Relaxed structures: amorphous Zr50Bi30Te20 oxide

A learned potential made each cell by melting and quenching, and DFT then relaxed it at 0 K.

A cell of the glass, with its volume free (Bi10O63Te7Zr17), relaxed in r2SCAN+rVV10:
97
Lattice="11.385 0 0 0 11.385 0 0 0 11.385" pbc="T T T"
O 3.055 7.556 0.147
O 11.037 5.599 0.272
O 7.198 4.343 0.433
Zr 2.837 3.492 0.574
O 5.116 0.153 0.728
Zr 9.093 5.306 0.78
Zr 1.149 6.855 0.866
O 0.462 8.783 0.907
O 4.79 3.124 1.169
O 9.589 3.111 1.184
Bi 5.24 8.078 1.213
O 7.516 1.629 1.409
Zr 0.049 2.106 1.477
O 11.305 0.104 1.616
O 2.273 5.249 1.565
Te 8.789 8.402 1.75
O 4.766 6.033 1.902
O 1.963 2.487 2.164
Zr 6.059 4.537 2.153
O 9.804 6.882 2.199
O 7.141 7.624 2.217
Zr 5.58 1.264 2.341
O 2.644 10.168 2.329
O 8.24 4.767 2.635
O 1.761 7.569 2.841
Zr 8.52 2.604 2.972
Te 1.083 9.436 3.029
O 10.759 2.75 3.315
O 6.452 2.906 3.372
O 9.016 9.355 3.387
O 6.472 11.275 3.445
Zr 3.303 6.188 3.517
O 3.949 4.092 3.613
O 3.926 1.364 3.681
O 4.449 7.853 3.79
Te 2.667 2.709 4.099
O 6.467 5.697 4.082
O 9.015 1.13 4.229
Te 8.33 5.637 4.538
Bi 4.071 9.973 4.477
O 1.701 5.433 4.63
Zr 7.958 10.588 4.649
O 1.897 9.745 4.803
O 8.602 3.783 4.942
O 6.752 9.04 5.225
Zr 10.512 2.293 5.284
O 4.293 5.87 5.533
O 0.762 1.214 5.565
Bi 5.35 4.062 5.717
Zr 5.709 7.421 5.753
O 3.463 2.908 5.982
O 11.15 4.136 5.967
Te 0.649 5.769 6.145
O 9.676 10.567 6.1
O 4.066 8.626 6.201
O 7.36 0.427 6.298
O 7.492 5.96 6.316
O 4.237 11.101 6.645
O 9.42 1.99 7.033
Bi 1.443 11.2 6.959
O 1.938 5.269 7.419
Bi 5.718 1.022 7.463
Te 9.181 0.19 7.595
O 5.745 7.811 7.821
O 4.833 3.902 7.914
Bi 8.727 4.453 7.913
Zr 2.786 3.436 7.951
Zr 4.629 9.512 7.978
O 11.086 0.336 8.207
O 2.368 1.422 8.18
O 10.417 5.727 8.218
O 6.452 10.574 8.447
O 0.695 3.276 8.638
O 7.209 5.431 9.053
O 3.124 8.596 9.065
Bi 7.279 7.589 9.544
O 4.347 10.988 9.565
O 6.834 2.274 9.731
Zr 0.931 1.578 9.791
Zr 0.048 4.827 9.753
Te 3.323 6.873 9.777
O 3.088 3.901 9.959
Bi 5.73 4.169 10.001
O 9.455 3.976 10.077
O 1.387 6.451 10.086
O 1.106 10.836 10.144
Zr 6.332 11.097 10.507
O 8.273 0.209 10.598
O 5.441 6.978 10.615
O 10.542 1.365 10.87
Zr 8.511 2.163 11.013
O 6.618 9.257 11.068
O 2.472 1.415 11.187
O 0.788 3.279 11.245
Bi 10.688 10.443 11.226
O 8.456 6.941 11.281
Bi 3.005 10.708 11.274

A cell of the glass, with its volume free (Bi10O63Te7Zr17), relaxed in r2SCAN+rVV10:
97
Lattice="11.3837 0 0 0 11.3837 0 0 0 11.3837" pbc="T T T"
O 3.117 6.876 0.206
O 9.432 6.865 0.238
O 4.708 3.718 0.293
Zr 6.778 2.879 0.482
O 8.411 9.116 0.882
Zr 7.264 11.003 1.091
Te 7.971 7.325 1.328
O 2.819 0.432 1.37
O 2.492 4.021 1.438
O 5.882 1.156 1.462
O 11.115 3.456 1.496
Te 10.046 1.839 1.579
O 4.824 6.152 1.876
O 1.234 6.48 1.907
O 2.716 9.136 1.927
Te 1.556 10.59 2.126
O 8.554 2.848 2.163
O 8.798 0.163 2.319
O 6.348 3.764 2.28
Zr 4.359 4.197 2.423
O 6.175 10.016 2.513
Zr 0.941 4.588 2.642
Zr 3.125 7.2 2.591
O 8.778 7.282 3.114
Bi 4.518 0.575 3.254
O 10.798 1.383 3.275
O 3.635 2.615 3.59
O 3.003 5.324 3.625
Te 10.695 7.564 3.7
O 10.823 5.449 3.872
O 2.077 11.035 3.86
Zr 7.292 3.051 3.967
O 4.351 7.954 4.132
O 10.262 9.425 4.09
Bi 6.322 8.984 4.344
Zr 9.437 11.303 4.305
O 6.057 1.593 4.441
O 1.832 7.689 4.391
O 1.224 3.734 4.455
O 5.389 4.33 4.511
Bi 0.87 1.53 5.046
O 8.459 1.628 5.206
Zr 3.251 3.93 5.249
O 7.915 10.402 5.251
O 5.285 10.545 5.327
O 7.908 4.228 5.473
O 10.567 7.221 5.58
O 10.837 0 5.743
Te 2.953 8.502 5.699
Zr 11.296 4.99 5.867
Bi 6.285 5.61 6.012
Zr 6.733 0.479 6.148
O 10.853 2.958 6.13
O 2.653 2.287 6.242
O 1.797 5.007 6.641
O 3.632 7.109 6.801
Bi 10.652 9.323 6.758
O 4.525 4.529 6.86
O 1.374 8.739 6.952
Zr 9.068 3.05 7.094
O 5.049 1.419 7.197
O 9.876 4.978 7.321
O 7.255 2.103 7.511
Bi 3.168 1.001 7.9
O 7.019 4.731 7.931
O 7.102 10.893 7.963
O 9.526 1.078 8.139
Zr 3.022 5.516 8.236
Zr 5.57 3.198 8.259
O 0.594 10.785 8.254
O 3.53 2.998 8.762
O 10.898 8.399 8.783
Bi 6.364 9.023 9.128
O 1.994 7.063 9.201
O 8.321 8.276 9.235
Zr 1.481 9.091 9.166
O 3.577 9.641 9.216
Zr 7.767 0.917 9.308
O 9.008 3.237 9.253
O 4.748 5.457 9.301
Bi 8.574 5.285 9.391
Bi 11.091 0.788 9.51
O 6.282 2.319 9.902
O 2.11 4.727 9.976
O 3.963 0.845 10.118
O 9.766 10.748 10.332
Zr 9.825 8.716 10.439
O 6.728 10.653 10.494
O 1.744 10.599 10.727
Te 3.648 10.595 10.94
Bi 2.786 2.915 10.952
Te 1.343 6.448 11.047
O 6.144 7.682 10.953
O 0.585 8.322 11.029
O 7.063 4.874 11.105
Zr 5.2 5.972 11.16
O 8.107 1.341 11.376

A cell of the glass, with its volume free (Bi10O63Te7Zr17), relaxed in r2SCAN+rVV10:
97
Lattice="11.6611 0 0 0 11.6611 0 0 0 11.6611" pbc="T T T"
O 6.865 3.341 0.125
O 11.088 0.023 0.265
O 10.497 7.516 0.301
O 2.052 10.89 0.332
Bi 8.591 2.149 0.598
Zr 1.242 1.153 0.71
Zr 4.981 2.491 0.679
Zr 6.117 8.357 0.718
O 5.055 10.212 0.681
O 7.521 9.991 0.793
Bi 11.004 5.519 0.957
O 1.998 8.388 0.99
O 6.485 1.022 1.25
O 4.026 4.73 1.174
O 1.489 5.507 1.202
Zr 3.15 6.733 1.225
Bi 9.49 9.2 1.301
O 8.749 5.1 1.455
O 7.935 7.724 1.747
O 3.74 0.858 1.775
O 1.85 2.858 1.883
O 5.032 7.724 2.213
Zr 1.637 10.093 2.235
O 1.035 0.32 2.544
Bi 5.159 11.194 2.53
O 4.778 2.845 2.791
O 6.502 5.061 2.884
O 10.729 6.363 2.918
O 0.109 8.912 3.059
Bi 8.193 6.21 3.221
O 3.142 6.47 3.236
O 3.307 9.996 3.19
Zr 4.623 4.858 3.276
Bi 2.858 2.039 3.516
Te 0.261 7.343 4.123
O 6.668 8.851 4.327
Bi 4.368 8.078 4.352
O 3.42 3.963 4.771
O 5.099 6.088 5.063
O 10.391 7.368 5.225
O 9.007 9.787 5.52
Te 7.138 10.193 5.519
O 0.773 8.886 5.635
O 4.872 10.502 5.714
O 0.494 2.665 5.912
Te 0.12 4.447 6.139
Zr 3.963 5.095 6.4
O 3.017 7.413 6.402
Zr 10.467 8.964 6.596
Te 4.49 0.511 6.654
O 1.762 5.007 6.911
O 5.455 3.999 7.039
O 6.932 9.14 7.133
Te 1.948 8.694 7.275
O 2.933 11.507 7.449
Bi 0.611 0.802 7.514
O 11.229 10.563 7.534
O 10.911 4.584 7.798
O 0.441 7.562 7.875
O 5.703 11.54 8.007
Bi 7.747 6.577 8.134
O 9.505 8.134 8.152
O 3.988 1.978 8.259
O 3.753 5.619 8.407
Te 5.416 9.408 8.407
O 10.861 1.889 8.725
O 5.897 7.454 8.82
Bi 5.869 2.999 8.879
Zr 1.736 5.929 8.902
O 2.55 7.947 9.159
O 6.706 5.038 9.402
O 1.524 3.978 9.56
O 1.298 0.454 9.655
Zr 3.343 0.717 9.693
Zr 11.119 3.531 9.684
O 3.818 10.423 9.845
Zr 10.602 7.718 9.87
O 6.518 9.742 9.879
O 8.816 6.508 10.002
Zr 4.802 6.021 10.107
O 11.62 5.986 10.09
O 0.445 9.419 10.181
Te 10.887 10.981 10.181
O 4.605 3.885 10.495
O 8.279 0.757 10.743
O 5.189 1.107 10.679
O 9.637 9.572 10.736
O 9.345 3.7 10.755
O 2.793 5.894 10.779
Zr 2.571 9.209 10.83
Zr 6.628 11.376 11.17
O 2.927 2.027 11.332
Zr 7.821 5.154 11.292
O 4.26 7.841 11.277
O 0.324 2.905 11.517
Zr 2.25 4.007 11.562
O 6.326 6.452 11.563

A cell of the glass, with its volume free (Bi10O63Te7Zr17), relaxed in r2SCAN+rVV10:
97
Lattice="11.5198 0 0 0 11.5198 0 0 0 11.5198" pbc="T T T"
Zr 6.886 3.789 0.206
O 9.131 3.182 0.345
O 3.465 6.81 0.264
O 1.841 9.024 0.417
O 10.937 9.889 0.489
O 9.578 7.658 0.58
Zr 3.608 4.827 0.915
O 5.649 5.271 0.922
O 4.859 0.198 1.011
O 10.092 0.894 0.999
Zr 0.097 7.837 0.954
O 7.068 1.868 1.143
O 7.757 10.031 1.078
Bi 1.296 11.132 1.11
O 11.09 5.721 1.398
Zr 8.968 5.854 1.481
Zr 3.237 8.168 1.751
O 4.897 9.265 1.979
O 7.335 7.057 2.062
Zr 9.743 10.365 2.233
Zr 8.774 2.284 2.31
O 2.202 4.017 2.279
O 7.686 4.325 2.255
O 2.802 1.324 2.467
O 1.484 7.515 2.585
O 4.698 3.855 2.722
O 2.56 10.088 2.695
O 4.029 6.454 2.771
O 10.753 8.545 2.764
Zr 6.67 8.925 2.866
O 0.151 10.969 2.867
Zr 4.328 11.282 2.882
Zr 6.073 5.631 3.097
O 8.821 0.416 3.168
O 10.183 3.452 3.237
Te 3.274 2.848 3.491
Bi 0.099 5.075 3.462
O 8.49 9.302 3.571
O 9.594 6.019 3.745
O 6.244 10.82 3.659
O 4.776 1.564 4.037
Zr 0.952 9.252 4.042
O 6.089 7.556 4.174
O 7.904 2.481 4.309
Te 2.992 6.244 4.575
Zr 9.606 7.952 4.592
Zr 7.451 0.55 4.809
O 7.124 5.247 4.835
O 2.897 8.125 4.837
O 10.574 9.832 4.896
Zr 8.855 4.175 5.011
O 3.885 10.877 5.029
O 0.096 7.48 5.076
O 4.615 5.767 5.317
O 10.95 4.432 5.683
O 1.455 10.171 5.753
O 8.359 7.491 6.045
Te 4.136 0.921 6.083
O 8.704 11.483 6.132
Zr 6.409 6.997 6.162
O 5.996 0.827 6.338
O 1.872 5.724 6.415
Bi 10.818 11.217 6.4
O 5.178 8.663 6.513
Zr 3.211 9.419 6.641
O 8.536 3.659 6.867
Bi 1.061 3.83 6.91
Bi 0.212 7.027 7.188
O 6.255 5.439 7.528
O 3.69 11.256 7.525
Bi 6.579 3.301 7.643
O 1.896 8.197 7.661
O 10.704 9.581 7.737
Te 5.899 9.656 8.381
O 4.023 2.859 8.452
O 0.333 4.889 8.508
O 6.697 7.913 8.456
O 4.131 9.149 8.811
O 3.807 6.047 8.974
Bi 5.814 6.045 9.534
O 10.966 0.072 9.702
O 6.795 3.858 9.676
Te 10.843 9.717 9.675
Bi 2.684 7.627 9.779
O 9 9.494 9.803
O 5.538 1.105 9.965
Te 3.904 2.034 10.093
O 6.254 9.933 10.309
O 8.239 0.882 10.359
O 0.552 6.848 10.634
Bi 0.237 4.756 10.702
Te 9.848 1.664 10.781
O 2.234 4.31 11.018
Bi 7.77 8.353 11.115
O 4.666 3.286 11.339
O 8.085 5.495 11.317
Zr 6.535 0.154 11.51

A cell of the glass, with its volume free (Bi12O66Te6Zr18), relaxed in r2SCAN+rVV10:
102
Lattice="11.7944 0 0 0 11.7944 0 0 0 11.7944" pbc="T T T"
O 0.049 8.935 0.033
O 11.515 11.429 0.213
O 5.65 1.095 0.287
O 5.879 3.941 0.648
Bi 10.289 1.34 0.671
O 8.745 3.725 0.696
O 6.557 7.302 0.881
O 11.396 4.442 0.966
Te 8.47 6.921 1.008
O 3.819 5.642 1.117
O 1.327 6.704 1.064
Zr 7.149 11.576 1.095
Zr 10.362 9.606 1.218
O 5.306 10.389 1.252
Bi 4.217 2.192 1.445
O 9.195 11.252 1.513
O 3.334 0.179 1.593
Zr 1.374 11.216 1.647
O 7.665 1.723 1.727
Zr 5.785 5.391 2.15
Te 3.141 7.088 2.109
O 9.48 8.029 2.278
O 0.555 1.147 2.427
Bi 11.614 5.915 2.447
O 7.745 5.739 2.571
O 0.012 9.941 2.595
Bi 8.247 3.41 2.973
Zr 4.635 10.883 3.087
O 6.9 10.996 3.057
O 2.552 10.309 3.268
O 4.901 1.041 3.363
O 6.132 3.732 3.389
O 4.578 6.505 3.359
O 0.543 4.155 3.492
O 1.949 6.352 3.461
Te 2.412 4.295 3.938
Bi 8.584 11.584 4.186
Te 0.058 1.683 4.346
O 1.913 2.198 4.473
O 7.722 1.7 4.602
O 5.066 9.789 4.791
Bi 1.127 9.919 4.804
O 11.646 11.653 4.756
Zr 5.713 1.995 5.004
O 4.003 3.214 5.224
O 2.032 4.792 5.693
O 7.799 10.636 5.85
O 2.189 11.14 6.101
O 5.45 0.298 6.193
O 8.978 4.648 6.226
O 0.342 2.033 6.434
O 6.262 3.279 6.417
Te 5.939 10.251 6.391
Bi 5.043 5.135 6.504
Zr 2.335 2.839 6.572
Te 10.48 5.349 7.065
O 4.154 9.741 7.542
O 3.118 1.486 7.781
Bi 7.884 3.339 7.849
O 3.606 6.534 7.805
O 3.897 3.912 7.858
O 6.698 5.224 7.967
Zr 2.774 11.248 7.972
O 9.711 6.705 8.096
O 1.323 3.645 8.188
O 10.418 3.976 8.36
O 9.842 1.266 8.487
Zr 11.61 1.963 8.521
O 0.834 0.184 8.913
Zr 2.51 5.172 8.939
Zr 3.758 8.294 8.975
O 7.866 9.138 9.139
O 2.116 9.683 9.118
O 5.612 7.551 9.335
Bi 8.394 11.458 9.323
O 11.678 8.381 9.378
O 4.222 0.09 9.506
Zr 4.127 2.218 9.47
O 6.055 2.473 9.666
Zr 9.558 8.112 9.651
O 10.105 10.306 9.859
Bi 6.224 5.539 9.993
O 7.975 4.045 10.06
O 2.506 7.037 10.053
Zr 0.429 10.33 10.161
O 3.326 4.041 10.341
O 0.804 5.135 10.331
O 7.861 6.842 10.414
O 11.683 2.42 10.683
Zr 6.62 8.707 10.73
O 4.573 9.344 10.667
Bi 10.106 4.513 10.842
Zr 0.662 7.184 10.89
O 10.465 6.693 10.977
O 6.985 10.719 11.04
O 8.566 1.061 11.105
O 3.213 1.676 11.279
Zr 4.078 11.211 11.417
Zr 7.201 2.694 11.504
O 2.114 10.65 11.586
Bi 1.466 3.583 11.692
O 8.746 8.699 11.755

A cell of the glass, with its volume free (Bi10O63Te7Zr17), relaxed in r2SCAN+rVV10:
97
Lattice="11.5377 0 0 0 11.5377 0 0 0 11.5377" pbc="T T T"
Zr 0.066 5.934 0.084
O 2.245 5.491 0.187
O 5.576 10.323 0.225
O 4.166 7.701 0.298
O 10.705 1.189 0.443
O 8.742 2.998 0.692
O 8.051 0.249 0.754
O 3.082 11.309 0.906
Zr 8.303 5.107 1.004
O 4.764 5.471 1.013
O 7.018 6.838 1.05
O 11.155 10.067 1.043
O 1.865 2.1 1.2
Bi 8.528 8.369 1.235
O 5.468 1.482 1.396
Te 3.205 6.511 1.504
O 2.296 8.671 1.531
Zr 4.175 9.535 1.54
Zr 5.195 3.539 1.627
O 10.29 4.926 1.59
O 0.203 7.13 1.7
Bi 11.334 3.032 1.962
O 6.966 4.209 2.322
Zr 6.66 11.356 2.352
Te 2.754 0.971 2.508
O 8.804 6.594 2.606
Zr 0.693 9.139 2.56
O 7.375 9.462 2.56
O 3.825 3.606 2.996
O 0.883 4.678 3.042
O 4.437 7.975 3.019
O 4.825 10.722 2.962
O 1.468 11.164 3.077
Zr 10.703 6.154 3.332
O 10.716 8.335 3.683
O 7.345 0.736 3.876
O 1.536 2.021 3.984
Bi 6.755 6.153 4.024
Bi 8.225 2.761 4.059
O 9.926 4.39 4.188
Zr 2.294 4.096 4.381
O 1.776 8.593 4.372
O 3.039 5.921 4.578
Zr 3.627 7.75 4.801
O 6.795 4.173 4.989
O 11.328 6.357 5.328
Zr 1.224 0.417 5.35
O 8.245 6.837 5.378
O 11.491 10.497 5.524
Zr 0.091 8.408 5.628
O 5.422 7.003 5.658
Bi 7.905 8.845 5.841
O 3.494 3.129 5.902
O 8.963 2.242 6.021
O 2.994 11.217 6.017
O 5.853 1.946 6.103
O 1.154 4.14 6.256
Bi 10.559 4.538 6.299
Te 5.292 3.686 6.517
O 4.079 8.877 6.667
O 9.823 8.588 6.775
O 1.043 1.49 6.971
Bi 7.554 1.447 7.316
O 1.087 8.213 7.339
O 3.193 6.408 7.613
Te 3.321 10.3 7.633
Zr 2.255 2.933 7.7
Zr 5.004 7.095 7.709
O 6.965 8.289 7.663
O 8.634 10.667 7.935
O 7.036 3.455 8.036
O 10.866 5.888 8.143
O 4.919 11.048 8.222
O 4.382 3.115 8.275
Te 10.33 9.951 8.259
Zr 1.282 6.474 8.395
Bi 8.992 6.709 8.99
O 1.788 4.427 9.064
O 5.553 5.68 9.124
Bi 6.643 9.678 9.349
O 4.986 8.263 9.412
O 9.886 8.563 9.454
O 2.219 1.919 9.551
Zr 5.858 3.666 9.691
O 10.281 11.024 10.06
O 0.826 7.087 10.176
O 6.717 1.859 10.397
O 7.41 7.974 10.449
Zr 2.193 3.407 10.829
Zr 5.794 6.763 10.938
O 9.577 6.088 10.974
Bi 4.696 0.687 11.057
Te 8.627 1.529 11.089
O 6.856 4.77 11.067
O 4.301 3.209 11.179
Te 0.147 11.305 11.283
O 0.305 3.823 11.499
